Relaxed crystal structures

InAlO (R-3m), relaxed in r2SCAN:
{"group": "R-3m", "cell": {"a": 3.005, "c": 37.99}, "sites": [["In", "6c", 0, 0, 0.0408], ["Al", "6c", 0, 0, 0.4427], ["O", "6c", 0, 0, 0.2074]]}

InAlO (Imma), relaxed in r2SCAN:
{"group": "Imma", "cell": {"a": 5.107, "b": 5.529, "c": 7.421}, "sites": [["Al", "4e", 0, 0.25, 0.1472], ["O", "4a", 0, 0, 0], ["In", "4e", 0, 0.25, 0.6063]]}

InAlO (Pm), relaxed in r2SCAN:
{"group": "Pm", "cell": {"a": 5.593, "b": 2.935, "c": 71.84, "beta": 88.92}, "sites": [["Al", "1a", 0.75, 0, 0.0585], ["Al", "1a", 0.2571, 0, 0.0283], ["Al", "1b", 0.2334, 0.5, 0.0684], ["Al", "1b", 0.7572, 0.5, 0.0198], ["O", "1a", 0.026, 0, 0.0694], ["O", "1a", 0.9768, 0, 0.0169], ["O", "1a", 0.4729, 0, 0.0711], ["O", "1a", 0.5406, 0, 0.0165], ["O", "1b", 0.2572, 0.5, 0.0422], ["O", "1b", 0.7466, 0.5, 0.0452], ["Al", "1b", 0.4744, 0.5, 0.1374], ["Al", "1b", -0.0182, 0.5, 0.1087], ["Al", "1a", 0.9582, 0, 0.1482], ["Al", "1a", 0.4958, 0, 0.098], ["O", "1b", 0.7493, 0.5, 0.1486], ["O", "1b", 0.7066, 0.5, 0.0975], ["O", "1b", 0.2003, 0.5, 0.1507], ["O", "1b", 0.2566, 0.5, 0.0955], ["O", "1a", -0.0126, 0, 0.1223], ["O", "1a", 0.4685, 0, 0.1239], ["Al", "1a", 0.2007, 0, 0.217], ["Al", "1a", 0.7081, 0, 0.1884], ["Al", "1b", 0.6864, 0.5, 0.2278], ["Al", "1b", 0.2241, 0.5, 0.1775], ["O", "1a", 0.4757, 0, 0.2284], ["O", "1a", 0.433, 0, 0.1772], ["O", "1a", 0.9258, 0, 0.2303], ["O", "1a", -0.0178, 0, 0.1751], ["O", "1b", 0.7138, 0.5, 0.2019], ["O", "1b", 0.1949, 0.5, 0.2035], ["Al", "1b", -0.0747, 0.5, 0.2975], ["Al", "1b", 0.4325, 0.5, 0.2673], ["Al", "1a", 0.4251, 0, 0.306], ["Al", "1a", -0.051, 0, 0.2573], ["O", "1b", 0.2056, 0.5, 0.3089], ["O", "1b", 0.1563, 0.5, 0.2565], ["O", "1b", 0.6417, 0.5, 0.3093], ["O", "1b", 0.7095, 0.5, 0.2547], ["O", "1a", 0.4359, 0, 0.2806], ["O", "1a", 0.925, 0, 0.2836], ["Al", "1b", 0.1599, 0.5, 0.3554], ["Al", "1b", 0.6589, 0.5, 0.3558], ["Al", "1a", -0.0956, 0, 0.3834], ["Al", "1a", 0.401, 0, 0.3834], ["Al", "1b", 0.146, 0.5, 0.4114], ["Al", "1b", 0.6458, 0.5, 0.4107], ["Al", "1a", -0.1165, 0, 0.4382], ["Al", "1a", 0.3955, 0, 0.4385], ["In", "1b", 0.1276, 0.5, 0.4698], ["In", "1a", 0.6294, 0, 0.4792], ["In", "1b", 0.6954, 0.5, 0.528], ["In", "1a", 0.1922, 0, 0.5117], ["In", "1b", 0.2081, 0.5, 0.555], ["In", "1a", 0.7099, 0, 0.5731], ["In", "1b", 0.7174, 0.5, 0.6176], ["In", "1a", 1.2158, 0, 0.5982], ["In", "1a", 0.7253, 0, 0.6624], ["In", "1b", 0.2225, 0.5, 0.6424], ["In", "1a", 0.2319, 0, 0.6866], ["In", "1b", 0.7362, 0.5, 0.7071], ["In", "1a", 0.7468, 0, 0.7512], ["In", "1b", 0.2413, 0.5, 0.7308], ["In", "1a", 0.2514, 0, 0.775], ["In", "1b", 0.7563, 0.5, 0.7955], ["In", "1b", 0.2611, 0.5, 0.8192], ["In", "1a", -0.2355, 0, 0.8397], ["In", "1b", 0.7731, 0.5, 0.8842], ["In", "1a", 0.2704, 0, 0.8644], ["In", "1b", 0.2793, 0.5, 0.9092], ["In", "1a", 0.7808, 0, 0.9272], ["In", "1b", 0.7814, 0.5, 0.9692], ["In", "1a", 0.2837, 0, 0.9529]]}

Al4O3 (P21/m), no spin, relaxed in r2SCAN:
{"group": "P2_1/m", "cell": {"a": 5.533, "b": 2.842, "c": 23.231, "beta": 83.2}, "sites": [["Al", "2e", 0.5358, 0.25, 0.1745], ["Al", "2e", 0.0836, 0.25, 0.0791], ["Al", "2e", 0.0239, 0.75, 0.2018], ["Al", "2e", 0.6099, 0.75, 0.0475], ["O", "2e", 0.7981, 0.25, 0.2115], ["O", "2e", 0.8246, 0.25, 0.0436], ["O", "2e", 0.2384, 0.25, 0.2126], ["O", "2e", 0.3764, 0.25, 0.0387], ["O", "2e", 0.0678, 0.75, 0.1224], ["O", "2e", 0.5551, 0.75, 0.1296], ["Al", "2e", 0.191, 0.75, 0.3667], ["Al", "2e", 0.6914, 0.75, 0.3667], ["Al", "2e", 0.3971, 0.25, 0.4556], ["Al", "2e", 0.897, 0.25, 0.4557]]}

InAlO (P3), relaxed in r2SCAN:
{"group": "P3", "cell": {"a": 4.768, "c": 59.013}, "sites": [["O", "3d", 0.0127, 0.6588, 0.0248], ["O", "3d", 0.9765, 0.3358, 0.0612], ["O", "3d", 0.6946, 0.0014, 0.098], ["O", "3d", 0.6399, 0.6674, 0.1347], ["O", "3d", 0.3608, 0.3342, 0.1713], ["O", "3d", 0.3066, 0.0008, 0.208], ["O", "3d", 0.0271, 0.6669, 0.2447], ["O", "3d", 0.9728, 0.3316, 0.2812], ["Al", "1a", 0, 0, 0.0153], ["Al", "1c", "2/3", "1/3", 0.0394], ["Al", "1b", "1/3", "2/3", 0.0448], ["Al", "1a", 0, 0, 0.0752], ["Al", "1c", "2/3", "1/3", 0.0834], ["Al", "1b", "1/3", "2/3", 0.1117], ["Al", "1a", 0, 0, 0.1201], ["Al", "1c", "2/3", "1/3", 0.1485], ["Al", "1b", "1/3", "2/3", 0.1567], ["Al", "1a", 0, 0, 0.1851], ["Al", "1c", "2/3", "1/3", 0.1934], ["Al", "1b", "1/3", "2/3", 0.2217], ["Al", "1a", 0, 0, 0.2301], ["Al", "1c", "2/3", "1/3", 0.2588], ["Al", "1b", "1/3", "2/3", 0.2664], ["Al", "1a", 0, 0, 0.2953], ["Al", "1c", "2/3", "1/3", 0.3055], ["Al", "1b", "1/3", "2/3", 0.3252], ["Al", "3d", 0.3355, 0.3282, 0.3624], ["Al", "3d", 0.0089, 0.3353, 0.4028], ["In", "1c", "2/3", "1/3", 0.4445], ["In", "1a", 0, 0, 0.4624], ["In", "1b", "1/3", "2/3", 0.4878], ["In", "1c", "2/3", "1/3", 0.5126], ["In", "1a", 0, 0, 0.536], ["In", "1b", "1/3", "2/3", 0.5596], ["In", "1c", "2/3", "1/3", 0.5838], ["In", "1a", 0, 0, 0.6077], ["In", "1b", "1/3", "2/3", 0.6314], ["In", "1c", "2/3", "1/3", 0.6554], ["In", "1a", 0, 0, 0.6796], ["In", "1b", "1/3", "2/3", 0.7032], ["In", "1c", "2/3", "1/3", 0.727], ["In", "1a", 0, 0, 0.751], ["In", "1b", "1/3", "2/3", 0.7748], ["In", "1c", "2/3", "1/3", 0.7986], ["In", "1a", 0, 0, 0.8227], ["In", "1b", "1/3", "2/3", 0.8464], ["In", "1c", "2/3", "1/3", 0.8705], ["In", "1a", 0, 0, 0.8931], ["In", "1b", "1/3", "2/3", 0.9182], ["In", "1c", "2/3", "1/3", 0.9427], ["In", "1a", 0, 0, 0.9658], ["In", "1b", "1/3", "2/3", 0.9874]]}

InAlO (P21/m), relaxed in r2SCAN:
{"group": "P2_1/m", "cell": {"a": 5.61, "b": 2.946, "c": 71.254, "beta": 89.89}, "sites": [["Al", "2e", 0.1211, 0.25, 0.0544], ["Al", "2e", 0.6219, 0.25, 0.0256], ["Al", "2e", 0.609, 0.75, 0.0652], ["Al", "2e", 0.1359, 0.75, 0.0147], ["O", "2e", 0.3989, 0.25, 0.0657], ["O", "2e", 0.3442, 0.25, 0.0143], ["O", "2e", 0.8486, 0.25, 0.0676], ["O", "2e", 0.8936, 0.25, 0.0123], ["O", "2e", 0.6307, 0.75, 0.0391], ["O", "2e", 0.1124, 0.75, 0.0409], ["Al", "2e", 0.8624, 0.75, 0.1353], ["Al", "2e", 0.3628, 0.75, 0.1048], ["Al", "2e", 0.3643, 0.25, 0.1436], ["Al", "2e", 0.8775, 0.25, 0.0949], ["O", "2e", 0.1456, 0.75, 0.1466], ["O", "2e", 0.0841, 0.75, 0.094], ["O", "2e", 0.5811, 0.75, 0.147], ["O", "2e", 0.6378, 0.75, 0.0922], ["O", "2e", 0.3692, 0.25, 0.1181], ["O", "2e", 0.8593, 0.25, 0.1213], ["Al", "2e", 0.1262, 0.25, 0.4866], ["Al", "2e", 0.6234, 0.25, 0.486], ["Al", "2e", 0.369, 0.75, 0.4589], ["Al", "2e", 0.8824, 0.75, 0.459], ["In", "2e", 0.6296, 0.25, 0.4276], ["In", "2e", 0.1357, 0.75, 0.4188], ["In", "2e", 0.7214, 0.75, 0.3859], ["In", "2e", 0.2288, 0.25, 0.3702], ["In", "2e", 0.7564, 0.25, 0.3426], ["In", "2e", 0.2637, 0.75, 0.3255], ["In", "2e", 0.7904, 0.75, 0.2983], ["In", "2e", 0.2975, 0.25, 0.2803], ["In", "2e", 0.8116, 0.25, 0.2539], ["In", "2e", 0.3155, 0.75, 0.2368], ["In", "2e", 0.8224, 0.75, 0.2102], ["In", "2e", 0.3219, 0.25, 0.1946]]}

InAlO (Pm), relaxed in r2SCAN:
{"group": "Pm", "cell": {"a": 5.603, "b": 2.951, "c": 75.857, "beta": 90.17}, "sites": [["Al", "1a", 0.75, 0, 0.0538], ["Al", "1a", 0.2485, 0, 0.0252], ["Al", "1b", 0.2358, 0.5, 0.0631], ["Al", "1b", 0.7465, 0.5, 0.0173], ["O", "1a", 0.0294, 0, 0.064], ["O", "1a", 0.9645, 0, 0.0145], ["O", "1a", 0.476, 0, 0.0657], ["O", "1a", 0.5296, 0, 0.0142], ["O", "1b", 0.2526, 0.5, 0.0383], ["O", "1b", 0.7429, 0.5, 0.0413], ["Al", "1b", 0.4959, 0.5, 0.1282], ["Al", "1b", -0.005, 0.5, 0.1012], ["Al", "1a", 0.9823, 0, 0.1385], ["Al", "1a", 0.5065, 0, 0.091], ["O", "1b", 0.7743, 0.5, 0.1388], ["O", "1b", 0.7165, 0.5, 0.0905], ["O", "1b", 0.2253, 0.5, 0.1408], ["O", "1b", 0.2666, 0.5, 0.0887], ["O", "1a", 0.0046, 0, 0.1139], ["O", "1a", 0.4862, 0, 0.1156], ["Al", "1a", 0.244, 0, 0.2033], ["Al", "1a", 0.7433, 0, 0.1764], ["Al", "1b", 0.7304, 0.5, 0.2136], ["Al", "1b", 0.2566, 0.5, 0.1661], ["O", "1a", 0.5223, 0, 0.2139], ["O", "1a", 0.4648, 0, 0.1658], ["O", "1a", 0.9737, 0, 0.2159], ["O", "1a", 0.0137, 0, 0.1638], ["O", "1b", 0.7533, 0.5, 0.1891], ["O", "1b", 0.2339, 0.5, 0.1906], ["Al", "1b", -0.0078, 0.5, 0.2784], ["Al", "1b", 0.4916, 0.5, 0.2516], ["Al", "1a", 0.477, 0, 0.2888], ["Al", "1a", 0.005, 0, 0.2412], ["O", "1b", 0.2707, 0.5, 0.289], ["O", "1b", 0.2132, 0.5, 0.241], ["O", "1b", 0.7224, 0.5, 0.2911], ["O", "1b", 0.7618, 0.5, 0.2389], ["O", "1a", 0.5019, 0, 0.2642], ["O", "1a", 0.9819, 0, 0.2658], ["Al", "1a", 0.2423, 0, 0.3278], ["Al", "1b", 0.754, 0.5, 0.3162], ["O", "1a", 0.9621, 0, 0.3164], ["O", "1a", 0.5112, 0, 0.3142], ["Al", "1b", 0.2417, 0.5, 0.3564], ["Al", "1b", 0.7386, 0.5, 0.3551], ["Al", "1a", 0.4968, 0, 0.3812], ["Al", "1a", 0.9867, 0, 0.3811], ["Al", "1b", 0.2443, 0.5, 0.4065], ["Al", "1b", 0.7436, 0.5, 0.4073], ["Al", "1a", 0.4885, 0, 0.4327], ["Al", "1a", 1.0041, 0, 0.4324], ["In", "1b", 0.7562, 0.5, 0.4619], ["In", "1a", 0.2521, 0, 0.4706], ["In", "1a", 0.6874, 0, 0.5006], ["In", "1b", 0.1811, 0.5, 0.5153], ["In", "1b", 0.6701, 0.5, 0.5409], ["In", "1a", 0.1695, 0, 0.5578], ["In", "1a", 0.6663, 0, 0.5817], ["In", "1b", 0.1664, 0.5, 0.6], ["In", "1b", 0.6656, 0.5, 0.6231], ["In", "1a", 0.1676, 0, 0.6421], ["In", "1a", 0.6689, 0, 0.6644], ["In", "1b", 0.1708, 0.5, 0.6839], ["In", "1b", 0.674, 0.5, 0.706], ["In", "1a", 0.1794, 0, 0.7257], ["In", "1a", 0.6865, 0, 0.7478], ["In", "1b", 0.1951, 0.5, 0.7674], ["In", "1b", 0.7024, 0.5, 0.7897], ["In", "1a", 0.2106, 0, 0.809], ["In", "1a", 0.7181, 0, 0.8314], ["In", "1b", 0.2233, 0.5, 0.8503], ["In", "1b", 0.731, 0.5, 0.8738], ["In", "1a", 0.235, 0, 0.8924], ["In", "1a", 0.7411, 0, 0.9158], ["In", "1b", 0.2446, 0.5, 0.9328], ["In", "1b", 0.7486, 0.5, 0.957], ["In", "1a", 0.25, 0, 0.9726]]}

InAlO (P21/c), relaxed in r2SCAN:
{"group": "P2_1/c", "cell": {"a": 47.136, "b": 4.816, "c": 5.092, "beta": 82.19}, "sites": [["O", "4e", 0.0145, 0.847, 0.6488], ["Al", "4e", 0.0221, 0, 0.2881], ["O", "4e", 0.0371, 0.3056, 0.4882], ["Al", "4e", 0.0523, -0.001, 0.6886], ["O", "4e", 0.0601, 0.8474, 0.3267], ["O", "4e", 0.0886, 0.35, 0.1273], ["Al", "4e", 0.0964, 0.4959, 0.7653], ["O", "4e", 0.1125, 0.8047, -0.0323], ["Al", "4e", 0.1274, 0.5037, 0.1619], ["O", "4e", 0.1333, 0.3446, 0.8067], ["Al", "4e", 0.1728, 0.1087, 0.2146], ["Al", "4e", 0.1899, 0.6102, 0.1746], ["In", "4e", 0.2463, 0.0362, 0.5294], ["In", "4e", 0.289, 0.5296, 0.4831], ["In", "4e", 0.3361, 0.0237, 0.4075], ["In", "4e", 0.3833, 0.518, 0.3546], ["In", "4e", 0.4298, 0.0143, 0.3127], ["In", "4e", 0.4759, 0.5112, 0.2674]]}

InAlO (Pm), relaxed in r2SCAN:
{"group": "Pm", "cell": {"a": 5.661, "b": 2.962, "c": 74.061, "beta": 87.94}, "sites": [["Al", "1a", 0.75, 0, 0.0539], ["Al", "1a", 0.286, 0, 0.0244], ["Al", "1b", 0.2263, 0.5, 0.0638], ["Al", "1b", 0.6917, 0.5, 0.0161], ["O", "1a", 0.0191, 0, 0.0649], ["O", "1a", 0.4688, 0, 0.066], ["O", "1b", 0.2493, 0.5, 0.0387], ["O", "1b", 0.7513, 0.5, 0.0408], ["Al", "1b", 0.4554, 0.5, 0.1299], ["Al", "1b", -0.0319, 0.5, 0.102], ["Al", "1a", 0.9361, 0, 0.1401], ["Al", "1a", 0.4865, 0, 0.0919], ["O", "1b", 0.7286, 0.5, 0.1405], ["O", "1b", 0.6941, 0.5, 0.0915], ["O", "1b", 0.1769, 0.5, 0.1425], ["O", "1b", 0.2477, 0.5, 0.0896], ["O", "1a", -0.0287, 0, 0.115], ["O", "1a", 0.452, 0, 0.117], ["Al", "1a", 0.1625, 0, 0.2063], ["Al", "1a", 0.6755, 0, 0.1785], ["Al", "1b", 0.6434, 0.5, 0.2165], ["Al", "1b", 0.1944, 0.5, 0.1683], ["O", "1a", 0.4357, 0, 0.2169], ["O", "1a", 0.4019, 0, 0.168], ["O", "1a", 0.8842, 0, 0.2189], ["O", "1a", -0.0461, 0, 0.166], ["O", "1b", 0.6787, 0.5, 0.1914], ["O", "1b", 0.159, 0.5, 0.1934], ["Al", "1b", -0.1303, 0.5, 0.2828], ["Al", "1b", 0.3827, 0.5, 0.2548], ["Al", "1a", 0.3524, 0, 0.2928], ["Al", "1a", -0.0984, 0, 0.2447], ["O", "1b", 0.1431, 0.5, 0.2934], ["O", "1b", 0.109, 0.5, 0.2444], ["O", "1b", 0.5906, 0.5, 0.2952], ["O", "1b", 0.6612, 0.5, 0.2424], ["O", "1a", 0.3857, 0, 0.2678], ["O", "1a", 0.8666, 0, 0.2699], ["Al", "1a", 0.5758, 0, 0.3608], ["Al", "1a", 0.0888, 0, 0.3306], ["Al", "1b", 0.0698, 0.5, 0.3684], ["Al", "1b", 0.6079, 0.5, 0.3213], ["O", "1a", 0.8149, 0, 0.3204], ["O", "1a", 0.3691, 0, 0.3187], ["O", "1b", 0.0887, 0.5, 0.3436], ["O", "1b", 0.5771, 0.5, 0.3465], ["Al", "1a", 0.7982, 0, 0.3915], ["Al", "1a", 0.3204, 0, 0.3914], ["Al", "1b", 0.0476, 0.5, 0.4165], ["Al", "1b", 0.5468, 0.5, 0.4184], ["Al", "1a", -0.2044, 0, 0.4435], ["Al", "1a", 0.274, 0, 0.4434], ["In", "1b", 0.518, 0.5, 0.4729], ["In", "1a", 0.0135, 0, 0.4838], ["In", "1a", 0.5168, 0, 0.5129], ["In", "1b", 0.0136, 0.5, 0.528], ["In", "1b", 0.5132, 0.5, 0.5542], ["In", "1a", 0.0097, 0, 0.571], ["In", "1a", 0.5089, 0, 0.5955], ["In", "1b", 0.0053, 0.5, 0.6141], ["In", "1b", 0.505, 0.5, 0.6374], ["In", "1a", 0.0039, 0, 0.6565], ["In", "1a", 0.5037, 0, 0.6793], ["In", "1b", 0.005, 0.5, 0.6991], ["In", "1b", 0.5068, 0.5, 0.7217], ["In", "1a", 0.0098, 0, 0.7416], ["In", "1a", 0.5137, 0, 0.7642], ["In", "1b", 0.0188, 0.5, 0.784], ["In", "1b", 0.5207, 0.5, 0.8064], ["In", "1a", 0.0232, 0, 0.8262], ["In", "1a", 0.5203, 0, 0.8489], ["In", "1b", 0.0157, 0.5, 0.8683], ["In", "1b", 0.5105, 0.5, 0.8914], ["In", "1a", 0.011, 0, 0.9104], ["In", "1a", 0.5152, 0, 0.9349], ["In", "1b", 0.0233, 0.5, 0.9525], ["In", "1b", 0.5358, 0.5, 0.9768], ["In", "1a", 0.0386, 0, 0.9928]]}

In (P6/mmm), no spin, relaxed in r2SCAN:
{"group": "P6/mmm", "cell": {"a": 3.2, "c": 3.052}, "sites": [["In", "1a", 0, 0, 0]]}

InAlO (Pm), relaxed in r2SCAN:
{"group": "Pm", "cell": {"a": 5.596, "b": 2.94, "c": 76.643, "beta": 90.09}, "sites": [["Al", "1a", 0.75, 0, 0.053], ["Al", "1a", 0.2491, 0, 0.0247], ["Al", "1b", 0.2359, 0.5, 0.0623], ["Al", "1b", 0.7471, 0.5, 0.0168], ["O", "1a", 0.029, 0, 0.0631], ["O", "1a", 0.9655, 0, 0.014], ["O", "1a", 0.4761, 0, 0.0648], ["O", "1a", 0.53, 0, 0.0137], ["O", "1b", 0.2529, 0.5, 0.0377], ["O", "1b", 0.7432, 0.5, 0.0406], ["Al", "1b", 0.495, 0.5, 0.1268], ["Al", "1b", 0.9948, 0.5, 0.1], ["Al", "1a", 0.9815, 0, 0.137], ["Al", "1a", 0.5062, 0, 0.0899], ["O", "1b", 0.773, 0.5, 0.1374], ["O", "1b", 0.7166, 0.5, 0.0895], ["O", "1b", 0.2244, 0.5, 0.1393], ["O", "1b", 0.2662, 0.5, 0.0877], ["O", "1a", 0.0041, 0, 0.1127], ["O", "1a", 0.4855, 0, 0.1142], ["Al", "1a", 0.242, 0, 0.2013], ["Al", "1a", 0.742, 0, 0.1747], ["Al", "1b", 0.7285, 0.5, 0.2116], ["Al", "1b", 0.2553, 0.5, 0.1644], ["O", "1a", 0.52, 0, 0.2119], ["O", "1a", 0.464, 0, 0.1641], ["O", "1a", 0.9717, 0, 0.2139], ["O", "1a", 0.0124, 0, 0.1621], ["O", "1b", 0.7517, 0.5, 0.1873], ["O", "1b", 0.2323, 0.5, 0.1887], ["Al", "1b", 0.9892, 0.5, 0.2759], ["Al", "1b", 0.4893, 0.5, 0.2493], ["Al", "1a", 0.4742, 0, 0.2862], ["Al", "1a", 0.0027, 0, 0.239], ["O", "1b", 0.2673, 0.5, 0.2864], ["O", "1b", 0.2113, 0.5, 0.2387], ["O", "1b", 0.7194, 0.5, 0.2885], ["O", "1b", 0.7595, 0.5, 0.2367], ["O", "1a", 0.4993, 0, 0.2619], ["O", "1a", 0.9792, 0, 0.2633], ["Al", "1a", 0.2389, 0, 0.3249], ["Al", "1b", 0.7506, 0.5, 0.3134], ["O", "1a", 0.959, 0, 0.3135], ["O", "1a", 0.508, 0, 0.3114], ["Al", "1b", 0.2368, 0.5, 0.3532], ["Al", "1b", 0.7342, 0.5, 0.352], ["Al", "1a", 0.4905, 0, 0.3779], ["Al", "1a", 0.9806, 0, 0.3779], ["Al", "1b", 0.236, 0.5, 0.4032], ["Al", "1b", 0.7361, 0.5, 0.4041], ["Al", "1a", 0.4774, 0, 0.4292], ["Al", "1a", -0.0043, 0, 0.4292], ["In", "1b", 0.7363, 0.5, 0.4578], ["In", "1a", 0.2361, 0, 0.4685], ["In", "1a", 0.7357, 0, 0.495], ["In", "1a", 0.2361, 0, 0.5128], ["In", "1a", 0.7371, 0, 0.5361], ["In", "1a", 0.2375, 0, 0.5557], ["In", "1a", 0.7375, 0, 0.5775], ["In", "1a", 0.2374, 0, 0.598], ["In", "1a", 0.7372, 0, 0.6192], ["In", "1a", 0.2373, 0, 0.6399], ["In", "1a", 0.7375, 0, 0.6611], ["In", "1a", 0.2377, 0, 0.6819], ["In", "1a", 0.7381, 0, 0.703], ["In", "1a", 0.2385, 0, 0.724], ["In", "1a", 0.739, 0, 0.7448], ["In", "1a", 0.2396, 0, 0.7658], ["In", "1a", 0.7401, 0, 0.7868], ["In", "1a", 0.2406, 0, 0.8077], ["In", "1a", 0.7411, 0, 0.8288], ["In", "1a", 0.2415, 0, 0.8495], ["In", "1a", 0.742, 0, 0.871], ["In", "1a", 0.2426, 0, 0.8916], ["In", "1a", 0.7432, 0, 0.913], ["In", "1a", 0.2438, 0, 0.9326], ["In", "1a", 0.7447, 0, 0.9548], ["In", "1a", 0.2453, 0, 0.9736]]}

InAlO (P3), relaxed in r2SCAN:
{"group": "P3", "cell": {"a": 4.776, "c": 58.032}, "sites": [["O", "3d", 0.0261, 0.6676, 0.0248], ["O", "3d", 0.9733, 0.3339, 0.062], ["O", "3d", 0.694, 0.0001, 0.0992], ["O", "3d", 0.6395, 0.6668, 0.1365], ["O", "3d", 0.3605, 0.3334, 0.1737], ["O", "3d", 0.3063, 0.0002, 0.211], ["O", "3d", 0.0274, 0.6666, 0.2482], ["O", "3d", 0.9743, 0.3325, 0.2855], ["Al", "1b", "1/3", "2/3", 0.0002], ["Al", "1a", 0, 0, 0.01], ["Al", "1c", "2/3", "1/3", 0.0393], ["Al", "1b", "1/3", "2/3", 0.0472], ["Al", "1a", 0, 0, 0.0763], ["Al", "1c", "2/3", "1/3", 0.0848], ["Al", "1b", "1/3", "2/3", 0.1136], ["Al", "1a", 0, 0, 0.122], ["Al", "1c", "2/3", "1/3", 0.1509], ["Al", "1b", "1/3", "2/3", 0.1592], ["Al", "1a", 0, 0, 0.1881], ["Al", "1c", "2/3", "1/3", 0.1965], ["Al", "1b", "1/3", "2/3", 0.2254], ["Al", "1a", 0, 0, 0.2338], ["Al", "1c", "2/3", "1/3", 0.2623], ["Al", "1b", "1/3", "2/3", 0.2713], ["Al", "1a", 0, 0, 0.3016], ["Al", "1c", "2/3", "1/3", 0.3073], ["Al", "3d", 0.3262, 0.3345, 0.3432], ["Al", "3d", -0.0054, 0.3279, 0.3839], ["In", "1b", "1/3", "2/3", 0.4267], ["In", "1a", 0, 0, 0.4426], ["In", "1c", "2/3", "1/3", 0.4693], ["In", "1b", "1/3", "2/3", 0.4941], ["In", "1a", 0, 0, 0.518], ["In", "1c", "2/3", "1/3", 0.5425], ["In", "1b", "1/3", "2/3", 0.566], ["In", "1a", 0, 0, 0.5903], ["In", "1c", "2/3", "1/3", 0.6143], ["In", "1b", "1/3", "2/3", 0.6391], ["In", "1a", 0, 0, 0.6631], ["In", "1c", "2/3", "1/3", 0.6869], ["In", "1b", "1/3", "2/3", 0.711], ["In", "1a", 0, 0, 0.7355], ["In", "1c", "2/3", "1/3", 0.7597], ["In", "1b", "1/3", "2/3", 0.7836], ["In", "1a", 0, 0, 0.8076], ["In", "1c", "2/3", "1/3", 0.832], ["In", "1b", "1/3", "2/3", 0.8562], ["In", "1a", 0, 0, 0.8808], ["In", "1c", "2/3", "1/3", 0.9035], ["In", "1b", "1/3", "2/3", 0.9284], ["In", "1a", 0, 0, 0.9545], ["In", "1c", "2/3", "1/3", 0.9746]]}

InAlO (P1), relaxed in r2SCAN:
{"group": "P1", "cell": {"a": 5.605, "b": 2.942, "c": 76.098, "alpha": 91.19, "beta": 90.11, "gamma": 89.99}, "sites": [["Al", "1a", 0.75, 0, 0.053], ["Al", "1a", 0.249, -0.0155, 0.0244], ["Al", "1a", 0.2358, 0.5049, 0.0623], ["Al", "1a", 0.7469, 0.4804, 0.0166], ["O", "1a", 0.0291, 0.0054, 0.0632], ["O", "1a", 0.9651, -0.0212, 0.0138], ["O", "1a", 0.4758, 0.0064, 0.0648], ["O", "1a", 0.5301, -0.0213, 0.0134], ["O", "1a", 0.2528, 0.4916, 0.0375], ["O", "1a", 0.7431, 0.4933, 0.0405], ["Al", "1a", 0.4948, 0.54, 0.1273], ["Al", "1a", 0.9945, 0.5254, 0.1002], ["Al", "1a", 0.9812, 0.0454, 0.1375], ["Al", "1a", 0.5058, 0.02, 0.0901], ["O", "1a", 0.7729, 0.5456, 0.1378], ["O", "1a", 0.7162, 0.5197, 0.0896], ["O", "1a", 0.224, 0.5467, 0.1398], ["O", "1a", 0.2662, 0.5187, 0.0878], ["O", "1a", 0.0038, 0.0322, 0.113], ["O", "1a", 0.4853, 0.0332, 0.1146], ["Al", "1a", 0.2417, 0.0802, 0.2022], ["Al", "1a", 0.7416, 0.0657, 0.1753], ["Al", "1a", 0.7281, 0.5857, 0.2125], ["Al", "1a", 0.2548, 0.5603, 0.165], ["O", "1a", 0.5198, 0.0859, 0.2128], ["O", "1a", 0.4634, 0.0601, 0.1647], ["O", "1a", 0.9712, 0.0869, 0.2148], ["O", "1a", 0.0122, 0.059, 0.1628], ["O", "1a", 0.7513, 0.5725, 0.188], ["O", "1a", 0.2319, 0.5734, 0.1895], ["Al", "1a", 0.9888, 0.6204, 0.2772], ["Al", "1a", 0.4887, 0.606, 0.2504], ["Al", "1a", 0.4736, 0.1259, 0.2876], ["Al", "1a", 0.0021, 0.1005, 0.24], ["O", "1a", 0.2669, 0.6261, 0.2877], ["O", "1a", 0.2106, 0.6003, 0.2398], ["O", "1a", 0.7188, 0.6271, 0.2899], ["O", "1a", 0.7591, 0.5993, 0.2378], ["O", "1a", 0.4987, 0.1128, 0.2631], ["O", "1a", 0.9787, 0.1136, 0.2645], ["Al", "1a", 0.2381, 0.1467, 0.3264], ["Al", "1a", 0.7499, 0.6406, 0.3149], ["O", "1a", 0.9581, 0.1406, 0.3151], ["O", "1a", 0.5076, 0.1395, 0.3129], ["Al", "1a", 0.2368, 0.6621, 0.355], ["Al", "1a", 0.7341, 0.6625, 0.3538], ["Al", "1a", 0.4908, 0.1769, 0.3798], ["Al", "1a", 0.9805, 0.1768, 0.3798], ["Al", "1a", 0.2363, 0.691, 0.4052], ["Al", "1a", 0.7364, 0.6909, 0.4061], ["Al", "1a", 0.4778, 0.2052, 0.4313], ["Al", "1a", 0.9962, 0.2051, 0.4313], ["In", "1a", 0.738, 0.7261, 0.4601], ["In", "1a", 0.2372, 0.2166, 0.4704], ["In", "1a", 0.7316, 0.1963, 0.4977], ["In", "1a", 0.2315, 0.2807, 0.5151], ["In", "1a", 0.7308, 0.3359, 0.5388], ["In", "1a", 0.2307, 0.5014, 0.5577], ["In", "1a", 0.7302, 0.6147, 0.5795], ["In", "1a", 0.2302, 0.7302, 0.5998], ["In", "1a", 0.73, 0.8357, 0.6211], ["In", "1a", 0.2304, 0.9499, 0.6418], ["In", "1a", 0.7308, 1.066, 0.6628], ["In", "1a", 0.2313, 0.185, 0.6836], ["In", "1a", 0.7318, 0.307, 0.7044], ["In", "1a", 0.2325, 0.4226, 0.7253], ["In", "1a", 0.7332, 0.5444, 0.746], ["In", "1a", 0.234, 0.6576, 0.767], ["In", "1a", 0.7349, 0.7764, 0.7879], ["In", "1a", 0.2358, 0.9017, 0.8085], ["In", "1a", 0.7365, 1.0181, 0.8295], ["In", "1a", 0.2372, 1.1394, 0.8502], ["In", "1a", 0.7379, 1.24, 0.8716], ["In", "1a", 0.2385, 0.3732, 0.892], ["In", "1a", 0.7394, 0.5043, 0.9134], ["In", "1a", 0.24, 0.6264, 0.9326], ["In", "1a", 0.7411, 0.72, 0.9551], ["In", "1a", 0.2418, 0.0275, 0.9722]]}
